Relaxed surfaces of Ag2ZnSiSeS3 (Cm)

Miller indices refer to the conventional cell with roughly a = 7.6 Å, b = 7.4 Å, c = 7.1 Å, beta = 122.5°. A slab's termination, or an adsorbate's site, needn't be the most stable one. Unless it was free, the lattice is the bulk crystal's, which may come from another functional.

A (110) slab (12 Ag, 18 S, 6 Se, 6 Si and 6 Zn atoms), relaxed in r2SCAN+rVV10 with the first 18 atoms held:
48
Lattice="7.0986 0 0 -3.2121 9.8464 0 0 0 28.9536" pbc="T T F"
Zn 2.652 0.418 12.051
Zn 4.595 5.341 12.051
Se 1.453 2.436 12.782
Se 3.397 7.359 12.782
Ag 6.023 1.777 13.355
Ag 0.868 6.7 13.355
S 4.646 3.829 13.858
S -0.51 8.752 13.858
Si 2.659 3.339 14.5
Si -2.497 8.262 14.5
S 6.769 0.165 15.129
S 1.614 5.089 15.129
Ag -0.859 4.892 15.516
Ag 1.085 9.816 15.516
S 2.843 1.941 16.116
S 4.786 6.864 16.116
Zn 0.72 1.284 16.902
Zn 2.663 6.207 16.902
Se -1.305 7.012 7.667
Se 3.277 1.733 7.754
Zn -0.083 9.261 8.095
S -0.681 2.968 8.691
Ag 3.566 6.379 8.804
Ag 0.902 1.174 9.024
S 1.559 7.859 9.123
Si 4.557 2.502 9.546
Si -0.39 7.223 9.729
S 3.494 4.295 10.199
Ag 0.99 3.729 10.432
S -1.48 9.031 10.369
Ag 3.096 9.091 10.736
S 4.728 1.152 11.222
S -0.337 5.792 11.285
Se -0.504 3.252 17.587
Se 1.473 8.239 17.739
Ag 4.102 2.618 18.236
Ag -1.068 7.447 18.303
S 2.584 4.769 18.75
S -2.41 9.615 18.665
Si 0.623 3.937 19.465
Si 2.706 9.368 19.458
Zn 1.413 6.817 19.909
Ag 2.436 1.102 20.06
Ag 4.236 6.154 20.147
S 4.853 1.149 20.171
S -0.485 5.673 20.204
S 0.972 2.797 21.094
S 2.875 8.017 21.116

A (010) slab (6 Ag, 9 S, 3 Se, 3 Si and 3 Zn atoms), relaxed in r2SCAN+rVV10 with the first 10 atoms held:
24
Lattice="7.1285 0 0 3.139 6.4133 0 0 0 25.2679" pbc="T T F"
S 2.71 3.936 10.651
S 4.705 0.73 10.908
Ag 7.118 0.001 10.982
Si 3.606 0.086 12.634
S 1.642 0.917 12.634
Zn 1.629 3.262 12.634
Se 6.497 4.228 12.634
Ag 7.118 0.001 14.286
S 4.705 0.73 14.359
S 2.71 3.936 14.617
S 2.555 3.967 7.077
Ag 4.775 3.708 7.723
Se 1.241 1.01 8.708
Si 1.712 3.28 8.824
S 6.817 4.167 8.807
Zn 6.37 6.343 9.358
Ag 5.153 3.272 10.557
Ag 5.153 3.272 14.71
Zn 6.37 6.343 15.909
Si 1.712 3.28 16.444
S 6.817 4.167 16.461
Se 1.241 1.01 16.56
Ag 4.775 3.708 17.545
S 2.555 3.967 18.191

A (021) slab (8 Ag, 12 S, 4 Se, 4 Si and 4 Zn atoms), relaxed in r2SCAN+rVV10 with the first 11 atoms held:
32
Lattice="7.0986 0 0 0.0118 7.553 0 0 0 26.8291" pbc="T T F"
Si 0.716 1.944 11.168
Zn 0.72 5.685 11.168
Ag 4.08 0.011 11.294
S 0.9 1.909 13.305
S 0.771 5.686 13.524
Se 4.677 3.928 13.594
S 4.837 7.468 13.688
Ag 2.354 0.013 14.112
Zn 5.876 1.911 14.33
Si 5.883 5.723 14.331
Ag 2.149 3.79 14.456
Se 1.982 3.887 6.932
S 2.055 7.442 7.042
S 4.953 5.668 7.143
Ag 6.823 7.115 7.816
Ag 6.734 4.194 7.984
Si 3.011 5.721 7.959
Zn 2.308 1.86 8.157
S 2.852 5.702 10.113
Se 6.618 0.164 10.389
S 2.711 1.94 10.409
S 6.779 3.678 10.462
Ag 4.33 3.88 10.962
S 6.092 5.679 16.462
S 5.788 1.961 16.611
Se 2.719 0.175 16.847
Ag 0.416 3.619 17.041
S 2.793 3.693 16.998
Zn 3.871 5.667 16.99
Ag 0.252 0.194 17.209
Si 3.961 1.973 17.798
S 4.293 1.932 19.73

A (111) slab (8 Ag, 12 S, 4 Se, 4 Si and 4 Zn atoms), relaxed in r2SCAN+rVV10 with the first 13 atoms held:
32
Lattice="5.2929 0 0 -2.51 9.9763 0 0 0 26.4989" pbc="T T F"
S 0.218 8.882 10.897
Ag 4.131 0.929 11.447
Se 2.589 3.051 11.972
Zn 4.027 5.028 12.236
S 2.636 6.925 12.391
Ag -1.356 9.031 12.877
S 0.063 1.189 13.622
Si 1.307 2.906 13.858
S 0.122 4.676 14.108
Ag 1.525 6.698 14.657
Se -0.017 8.821 15.183
Zn 3.931 0.821 15.447
S 2.54 2.718 15.602
S 0.163 9.818 7.23
S 3.031 3.308 7.36
Si 3.634 1.454 8
Se 2.496 7.392 8.634
Ag 3.831 5.163 8.707
Zn -1.193 9.168 9.023
S 0.019 1.291 9.241
Ag 1.568 3.353 9.452
S 0.258 5.344 10.445
Si 1.427 7.135 10.624
Ag -1.072 4.675 16.498
S 2.715 6.892 16.824
Si -1.401 8.686 17.035
S 0.178 0.65 17.224
Ag 1.283 3.342 17.498
Zn 0.859 6.53 18.222
Ag 1.204 9.917 18.59
S -0.487 8.342 18.941
Se -0.156 4.591 19.001

A (11-1) slab (12 Ag, 18 S, 6 Se, 6 Si and 6 Zn atoms), relaxed in r2SCAN+rVV10 with the first 18 atoms held:
48
Lattice="7.0986 0 0 3.2358 9.8557 0 0 0 28.9399" pbc="T T F"
Zn 4.595 3.367 12.047
Zn 9.762 8.295 12.047
S 6.718 2.708 12.832
S 4.786 7.636 12.832
Ag 7.967 4.889 13.156
Ag 6.035 9.817 13.156
Se 3.397 4.442 13.905
Se 8.564 9.369 13.905
Si 6.534 1.364 14.492
Si 4.602 6.292 14.492
S 1.422 0.818 15.087
S 6.589 5.746 15.087
Ag 3.016 2.637 15.843
Ag 8.183 7.565 15.843
S 5.488 2.29 16.104
S 3.557 7.217 16.104
Zn 6.538 4.232 16.893
Zn 4.607 9.16 16.893
S 4.973 1.976 7.911
S 2.933 6.537 7.867
Se 6.608 8.933 8.562
Se 1.671 3.478 8.699
Ag 4.176 8.422 8.932
Ag 6.305 3.735 9.049
Zn 8.547 7.731 9.067
Si 4.55 0.846 9.527
Si 2.739 5.231 9.55
S 9.694 9.814 10.285
S 4.692 5.003 10.409
Ag 6.137 7.144 10.617
Ag 0.975 2.066 10.788
S 8.655 6.35 11.107
S 3.474 1.497 11.267
S 6.729 8.59 17.648
S 1.543 3.558 17.829
Ag 2.858 5.8 18.042
Ag 4.579 1.026 18.091
Se 7.18 0.333 18.66
Se 5.481 5.368 18.773
Si 1.4 2.042 19.43
Si 6.569 7.417 19.436
S 8.575 6.781 19.964
Ag 5.082 3.059 20.142
Zn 7.623 4.76 20.088
S 3.266 1.492 20.166
Ag 3.517 8.125 20.231
S 7.424 2.817 21.122
S 5.71 7.93 21.203

A (20-1) slab (6 Ag, 9 S, 3 Se, 3 Si and 3 Zn atoms), relaxed in r2SCAN+rVV10 with the first 12 atoms held:
24
Lattice="7.0986 0 0 -3.2239 6.3243 0 0 0 25.7294" pbc="T T F"
S 3.545 2.177 10.878
Ag 1.073 1.754 10.976
Ag 2.799 4.572 10.976
Se -1.771 5.434 11.115
Zn 4.595 1.534 12.874
S -0.381 2.559 12.873
Si -0.565 4.695 12.91
S 1.422 5.502 12.873
S -1.61 5.336 14.655
Ag 0.868 1.406 14.753
Ag 3.016 4.912 14.753
Se 3.397 2.268 14.891
Se 3.689 2.295 7.16
Ag 1.422 1.923 7.937
S 1.678 5.714 8.93
Si 4.518 1.521 9.046
S -0.557 2.398 9.103
Zn -0.187 4.617 9.527
Zn -0.159 4.576 16.237
S -0.57 2.368 16.686
Si 4.492 1.504 16.793
S 1.689 5.701 16.83
Ag 1.459 1.911 17.786
S 3.652 2.162 18.548

A (100) slab (8 Ag, 12 S, 4 Se, 4 Si and 4 Zn atoms), relaxed in r2SCAN+rVV10 with the first 12 atoms held:
32
Lattice="7.1285 0 0 0 7.4169 0 0 0 27.1219" pbc="T T F"
Zn 1.629 0 12.647
Ag 5.123 2.056 12.592
Ag 5.123 5.361 12.592
Si 1.612 3.708 12.678
S 2.71 1.983 13.322
S 2.71 5.434 13.322
S 6.776 3.708 13.509
Se 6.497 0 13.613
Ag 3.129 1.652 15.799
Ag 3.129 5.764 15.799
Si 6.745 0 15.885
Zn 6.763 3.708 15.854
Se 3.207 0 7.098
Si 3.561 0 9.166
Ag 7.067 1.495 9.805
Ag 7.067 5.922 9.805
Zn 3.651 3.708 9.887
S 4.711 1.722 10.011
S 4.711 5.695 10.011
S 1.763 0 10.375
Se 1.321 3.708 10.411
S 0.713 1.71 16.575
S 0.713 5.707 16.575
S 4.785 0 16.7
Se 4.491 3.708 16.793
Zn 5.149 0 18.957
Ag 0.674 2.268 19.054
Si 4.446 3.708 19.093
Ag 0.674 5.149 19.054
S 2.499 3.708 19.916
S 5.483 2.002 19.981
S 5.483 5.415 19.981

A (111) slab (8 Ag, 12 S, 4 Se, 4 Si and 4 Zn atoms), relaxed in r2SCAN+rVV10 with the first 12 atoms held:
32
Lattice="5.2929 0 0 -2.51 9.9763 0 0 0 26.6942" pbc="T T F"
Se -0.113 4.614 10.937
Zn 1.324 6.591 11.2
S -0.066 8.488 11.356
Ag 3.744 0.617 11.841
S 2.654 2.752 12.586
Si 3.897 4.469 12.822
S 2.713 6.239 13.073
Ag -1.178 8.261 13.622
Se 5.084 0.407 14.147
Zn 1.228 2.384 14.411
S -0.162 4.281 14.566
Ag 1.138 6.387 15.052
Se -0.518 9.085 7.556
S 2.447 2.722 7.746
Ag 1.248 7.463 7.925
Zn 3.489 0.914 8.44
Ag 3.662 4.29 8.972
S 2.882 6.807 9.456
Si -1.386 8.689 9.643
S -0.015 0.522 9.891
Ag 1.689 2.572 10.173
S 0.023 8.523 15.788
Si 3.828 0.228 16.058
S 2.71 2.062 16.246
Ag 4.211 4.012 17.014
Se 2.549 6.072 17.27
Zn -1.436 8.234 17.621
Ag 0.909 2.099 17.925
S 2.355 9.966 17.901
Si 0.789 5.889 18.631
S 0.178 4.031 19.249
S -0.102 7.54 19.416

A (110) slab (20 Ag, 30 S, 10 Se, 10 Si and 10 Zn atoms), relaxed in r2SCAN+rVV10 with the first 30 atoms held:
80
Lattice="7.0986 0 0 -3.2121 9.8464 0 0 0 38.6561" pbc="T T F"
S 6.769 0.165 15.129
S 1.614 5.089 15.129
Ag -0.859 4.892 15.516
Ag 1.085 9.816 15.516
S 2.843 1.941 16.116
S 4.786 6.864 16.116
Zn 0.72 1.284 16.902
Zn 2.663 6.207 16.902
Se -0.478 3.302 17.633
Se 1.465 8.225 17.633
Ag 4.092 2.643 18.206
Ag -1.064 7.566 18.206
S 2.714 4.694 18.71
S -2.441 9.618 18.71
Si 0.727 4.205 19.351
Si 2.671 9.128 19.351
S 4.837 1.031 19.98
S -0.318 5.954 19.98
Ag 2.365 0.835 20.367
Ag 4.309 5.758 20.367
S 0.911 2.807 20.967
S 2.855 7.73 20.967
Zn 5.887 2.149 21.754
Zn 0.732 7.073 21.754
Se 4.689 4.168 22.485
Se -0.466 9.091 22.485
Ag 2.16 3.509 23.057
Ag 4.104 8.432 23.057
S 5.938 0.637 23.561
S 0.783 5.56 23.561
Se 3.264 1.716 7.742
Se -1.315 7.04 7.719
Zn -0.078 9.26 8.14
S -0.693 2.945 8.647
Ag 3.544 6.416 8.812
Ag 0.9 1.163 9.05
S 1.548 7.86 9.189
Si 4.55 2.489 9.518
Si -0.412 7.24 9.788
S 3.456 4.277 10.142
Ag 0.955 3.756 10.371
S -1.413 9.083 10.452
Ag 3.165 9.119 10.72
S 4.769 1.166 11.213
S -0.412 5.754 11.29
Zn 4.479 5.264 12.013
Zn 2.749 0.468 12.186
Se 1.483 2.473 12.749
Se 3.403 7.373 12.762
Ag 6.072 1.788 13.324
Ag 0.866 6.64 13.28
S 4.639 3.82 13.856
S -0.482 8.701 13.897
Si 2.656 3.341 14.503
Si -2.494 8.256 14.501
Si 3.949 0.143 24.2
Si -1.201 5.07 24.205
S 2.868 1.87 24.834
S 4.827 6.817 24.804
Ag 0.394 1.756 25.219
Ag 2.354 6.628 25.252
S 0.939 8.619 25.84
S -1.002 3.741 25.876
Zn -1.2 7.956 26.52
Zn 3.969 2.999 26.568
Se 2.732 4.963 27.281
Se 0.825 0.135 27.415
Ag 0.257 4.433 28.04
Ag 2.194 9.201 28.041
S 4.04 1.504 28.353
S -1.298 6.532 28.403
Si 2.059 1.245 29.147
Si 3.865 5.667 29.148
Zn -2.449 8.54 29.571
Ag 5.68 2.813 29.752
Ag 0.379 7.864 29.818
S 0.996 2.861 29.892
S 2.755 7.391 29.909
S 4.239 4.535 30.776
S -0.984 9.727 30.793
